Nb8Te3S (I4mm)

This crystal was modelled from Nb2Te (P4/nmm; itself a constructed crystal) by replacing 25% of the Te by S in an ordered pattern.

How was it computed?
Structure relaxed by r2SCAN+D3(BJ) in a DFT program. Relaxed separately: the hybrid HSE06+D3(BJ) and rVV10.

Computing times, on virtual CPUs of a shared AMD EPYC server
Method | k-points | One run
r2SCAN+D3(BJ) | 7×7×7 | 2.6 min on 1 CPU
rVV10 | 7×7×7 | 97 s on 1 CPU
r2SCAN+rVV10+SOC | 7×7×7 | 2.5 min on 4 CPUs
HSE12s | 7×7×7 | 2.4 min on 16 CPUs
HSE06+D3(BJ) | 7×7×7 | 1.7 min on 16 CPUs
One run is the wall time to compute the 12-atom cell from scratch, at fixed geometry with those k-points, plus any analysis of its bands, orbitals and charges, which differs between methods.

The formation energy's elemental references include the S8 molecule. HSE06+D3(BJ): In tests on layered crystals, this functional made a layer's own lattice about 1% too small, and put the layers about 3% too close. HSE06+D3(BJ) tends to make a metal's bands too wide and its moments too large, so a GGA is often nearer to measurement. The density of states is a broadened average over interpolated bands, and can be 20% or more from the value at the Fermi level itself.

Where are the atoms?
The crystal is tetragonal (I4mm). Its primitive cell in POSCAR format:
Nb8Te3S
1.0
-3.4202 3.4202 0
-3.4202 -3.4202 0
3.4202 0 10.6634
Nb S Te
8 1 3
Direct
0.7844 0.7844 0.0689
0.2886 0.2886 0.0772
0.7158 0.2158 0.9316
0.2158 0.7158 0.9316
0.1416 0.1416 0.7832
0.6416 0.6416 0.7831
0.3641 0.8641 0.2281
0.8641 0.3641 0.2281
0.9044 0.9044 0.3088
0.4354 0.4354 0.3708
0.5721 0.0721 0.6442
0.0721 0.5721 0.6442

What does the calculation predict?
Property | r2SCAN+D3(BJ) | HSE06+D3(BJ) | rVV10
Formation energy (eV/atom) | −0.454 | −0.495 | −0.348
Volume per atom (Å³) | 20.79 | 18.94 | 21.82
Bulk modulus (GPa) | n/a | n/a | 65
Density of states within 0.4 eV of E_F (states/eV per atom) | 0.60 | 0.48 | 0.68

It has no band gap in r2SCAN+D3(BJ), and the states at the Fermi level are mainly Nb d. It has none in HSE12s or HSE06+D3(BJ) either.

What is known of its stability?
At 0 K, r2SCAN+D3(BJ) finds no imaginary vibration at the zone centre. Its r2SCAN+D3(BJ) energy of mixing from Nb2Te and Nb2S in the P4/nmm structure is +10 meV/atom.